Relaxed surfaces of AlGe2Si2As (P3m1)

Miller indices refer to the conventional cell with roughly a = 3.9 Å, c = 19.5 Å. A slab's termination, or an adsorbate's site, needn't be the most stable one. Unless it was free, the lattice is the bulk crystal's, which may come from another functional.

A (10-14) slab (16 Al, 16 As, 32 Ge and 32 Si atoms), relaxed in r2SCAN with the first 48 atoms held:
96
Lattice="7.9017 0 0 0 23.7635 0 0 0 23.7948" pbc="T T F"
Si 0 0.025 9.809
Si 3.951 0.025 9.809
Si 0 3.951 9.785
Si 3.951 3.951 9.785
Si 0 7.873 9.757
Si 3.951 7.873 9.757
Al 0 11.847 9.767
Al 3.951 11.847 9.767
Al 0 15.869 9.81
Al 3.951 15.869 9.81
Si 0 19.865 9.835
Si 3.951 19.865 9.835
As 0 9.814 11.125
As 3.951 9.814 11.125
Ge 0 1.991 11.194
Ge 3.951 1.991 11.194
Ge 0 5.918 11.17
Ge 3.951 5.918 11.17
As 0 13.823 11.159
As 3.951 13.823 11.159
Ge 0 17.9 11.241
Ge 3.951 17.9 11.241
Ge 0 21.83 11.22
Ge 3.951 21.83 11.22
Si 1.975 1.981 12.582
Si 5.926 1.981 12.582
Si 1.975 5.902 12.554
Si 5.926 5.902 12.554
Al 1.975 9.876 12.564
Al 5.926 9.876 12.564
Al 1.975 13.899 12.607
Al 5.926 13.899 12.607
Si 1.975 17.894 12.632
Si 5.926 17.894 12.632
Si 1.975 21.818 12.606
Si 5.926 21.818 12.606
As 1.975 7.843 13.922
As 5.926 7.843 13.922
Ge 1.975 0.021 13.991
Ge 5.926 0.021 13.991
Ge 1.975 3.947 13.967
Ge 5.926 3.947 13.967
As 1.975 11.852 13.956
As 5.926 11.852 13.956
Ge 1.975 15.929 14.038
Ge 5.926 15.929 14.038
Ge 1.975 19.86 14.017
Ge 5.926 19.86 14.017
Si 1.315 9.87 6.829
Si 2.688 2.036 6.903
Si 5.267 21.891 6.94
Si 6.673 5.928 6.973
Al 6.701 13.818 7.226
Al 1.317 13.82 7.326
Al 2.784 17.985 7.401
Al 5.319 17.973 7.425
Si 4.94 2.029 7.642
Si 6.958 9.796 7.567
Si 1.017 5.921 7.656
Si 3.037 21.965 7.724
As 5.89 11.772 8.221
Ge 5.953 7.802 8.349
Ge 1.937 8.009 8.336
As 1.999 11.741 8.27
As 5.92 15.81 8.308
As 1.985 15.887 8.302
Ge 1.987 0.202 8.352
Ge 2.003 3.874 8.373
Ge 5.953 4.056 8.379
Ge 1.924 19.995 8.411
Ge 5.953 20.071 8.424
Ge 5.897 23.756 8.384
Si 7.869 0.115 15.41
Si 7.805 3.936 15.401
Si 4.017 4.043 15.392
Si 0.032 19.743 15.445
Si 3.977 19.978 15.441
Si 3.985 23.656 15.426
Al 4.071 7.805 15.46
Al 7.785 7.809 15.456
Al 4.019 11.61 15.46
Al 7.837 11.62 15.46
Si 3.943 15.921 15.457
Si 0.034 16.059 15.476
Ge 4.904 1.962 16.193
Ge 6.996 21.802 16.228
Ge 3.128 13.84 16.323
Ge 0.687 13.907 16.281
Ge 2.98 17.942 16.289
As 7.253 5.78 16.828
Ge 7.351 2.015 16.896
As 4.662 5.799 16.868
As 4.652 9.745 16.925
As 7.207 9.747 16.927
Ge 4.521 21.826 17.007
Ge 0.506 17.913 17.054

A (10-14) slab (16 Al, 16 As, 32 Ge and 32 Si atoms), relaxed in r2SCAN with the first 48 atoms held:
96
Lattice="7.9017 0 0 0 23.7635 0 0 0 23.7948" pbc="T T F"
Si 0 0.025 9.809
Si 3.951 0.025 9.809
Si 0 3.951 9.785
Si 3.951 3.951 9.785
Si 0 7.873 9.757
Si 3.951 7.873 9.757
Al 0 11.847 9.767
Al 3.951 11.847 9.767
Al 0 15.869 9.81
Al 3.951 15.869 9.81
Si 0 19.865 9.835
Si 3.951 19.865 9.835
As 0 9.814 11.125
As 3.951 9.814 11.125
Ge 0 1.991 11.194
Ge 3.951 1.991 11.194
Ge 0 5.918 11.17
Ge 3.951 5.918 11.17
As 0 13.823 11.159
As 3.951 13.823 11.159
Ge 0 17.9 11.241
Ge 3.951 17.9 11.241
Ge 0 21.83 11.22
Ge 3.951 21.83 11.22
Si 1.975 1.981 12.582
Si 5.926 1.981 12.582
Si 1.975 5.902 12.554
Si 5.926 5.902 12.554
Al 1.975 9.876 12.564
Al 5.926 9.876 12.564
Al 1.975 13.899 12.607
Al 5.926 13.899 12.607
Si 1.975 17.894 12.632
Si 5.926 17.894 12.632
Si 1.975 21.818 12.606
Si 5.926 21.818 12.606
As 1.975 7.843 13.922
As 5.926 7.843 13.922
Ge 1.975 0.021 13.991
Ge 5.926 0.021 13.991
Ge 1.975 3.947 13.967
Ge 5.926 3.947 13.967
As 1.975 11.852 13.956
As 5.926 11.852 13.956
Ge 1.975 15.929 14.038
Ge 5.926 15.929 14.038
Ge 1.975 19.86 14.017
Ge 5.926 19.86 14.017
Si 1.308 9.874 6.826
Si 2.684 2.033 6.9
Si 5.267 21.88 6.939
Si 6.668 5.931 6.971
Al 6.661 13.823 7.139
Al 1.278 13.811 7.337
Al 2.781 17.969 7.391
Al 5.316 17.95 7.424
Si 4.937 2.026 7.64
Si 6.945 9.809 7.563
Si 1.013 5.924 7.652
Si 3.035 21.955 7.719
As 5.892 11.788 8.215
Ge 1.937 8.014 8.33
As 1.998 11.738 8.271
As 5.927 15.795 8.315
As 1.982 15.876 8.303
Ge 1.988 0.197 8.352
Ge 2.002 3.874 8.371
Ge 5.953 4.056 8.376
Ge 5.954 7.807 8.352
Ge 1.924 19.983 8.408
Ge 5.952 20.054 8.419
Ge 5.897 23.749 8.38
Si 7.87 0.124 15.414
Si 7.804 3.936 15.404
Si 4.018 4.044 15.392
Si 0.031 19.75 15.445
Si 3.977 19.985 15.44
Si 3.985 23.658 15.428
Al 4.072 7.807 15.46
Al 7.785 7.81 15.458
Al 4.019 11.607 15.458
Al 7.837 11.619 15.459
Si 3.947 15.929 15.462
Si 0.031 16.069 15.478
Ge 4.906 1.963 16.201
Ge 6.997 21.811 16.233
Ge 3.137 13.845 16.328
Ge 0.688 13.914 16.275
Ge 2.98 17.949 16.294
As 7.251 5.782 16.834
Ge 7.354 2.02 16.907
As 4.662 5.801 16.871
As 4.652 9.746 16.93
As 7.208 9.749 16.932
Ge 4.521 21.831 17.011
Ge 0.504 17.922 17.058

A (11-23) slab (12 Al, 12 As, 24 Ge and 24 Si atoms), relaxed in r2SCAN with the first 27 atoms held:
72
Lattice="6.8431 0 0 3.4216 20.3104 0 0 0 24.5909" pbc="T T F"
Si 1.141 4.448 10.072
Al 3.422 17.991 10.073
As 2.281 13.404 10.739
Ge 6.843 0.056 10.798
Ge 1.141 6.749 10.774
Si 2.281 0.818 11.03
Si 3.422 7.505 11.005
Al 4.562 14.246 10.996
Ge 2.281 3.118 11.732
Ge 3.422 9.806 11.707
As 4.562 16.557 11.701
Si 5.703 10.556 11.936
Si 4.562 3.872 11.962
Al 6.843 17.415 11.962
As 5.703 12.827 12.628
Ge 4.562 6.173 12.664
Ge 6.843 19.79 12.687
Si 5.703 0.242 12.92
Si 6.843 6.929 12.894
Al 7.984 13.669 12.885
Ge 5.703 2.542 13.621
Ge 6.843 9.23 13.596
As 7.984 15.981 13.59
Si 2.281 9.98 13.825
Si 1.141 3.296 13.851
Al 3.422 16.838 13.852
As 2.281 12.251 14.518
As 2.453 13.667 6.932
Ge 8.054 7.379 6.98
Ge 6.983 0.925 7.13
Si 2.958 8.892 7.687
Al 4.181 15.239 7.656
As 4.282 17.726 7.702
Si 1.901 2.313 7.846
Ge 2.145 4.773 7.832
Si 5.895 11.703 7.838
Ge 3.47 11.373 8.004
Si 4.34 5.207 8.549
Al 6.415 18.483 8.508
Ge 3.388 0.665 8.861
Ge 4.631 7.543 8.852
As 5.788 13.914 8.86
Al 8.098 14.652 8.9
Si 5.699 1.413 9.131
Si 6.978 8.146 9.085
As 7.988 17.068 9.724
Ge 5.699 3.723 9.83
Ge 6.794 10.465 9.767
Si 2.245 11.138 10.079
Ge 1.191 5.606 14.501
Ge 3.457 19.203 14.508
Si 5.668 20.093 14.831
Si 3.476 6.319 14.858
Al 4.613 12.944 14.911
Ge 3.421 8.666 15.536
Ge 2.232 2.085 15.598
As 4.513 15.393 15.551
Si 4.54 2.783 15.752
Si 5.785 9.404 15.792
Al 6.842 16.06 15.839
Ge 7.058 18.578 16.051
Si 6.814 5.309 16.562
Al 7.903 12.307 16.647
Ge 4.415 5.024 16.723
As 5.567 11.606 16.739
Si 9.265 19.098 16.716
Ge 6.149 1.4 16.924
Al 2.796 16.331 17.032
Ge 7.174 7.833 17.11
Si 1.835 9.642 17.088
Si 0.957 3.073 17.485
As 7.9 14.746 17.643
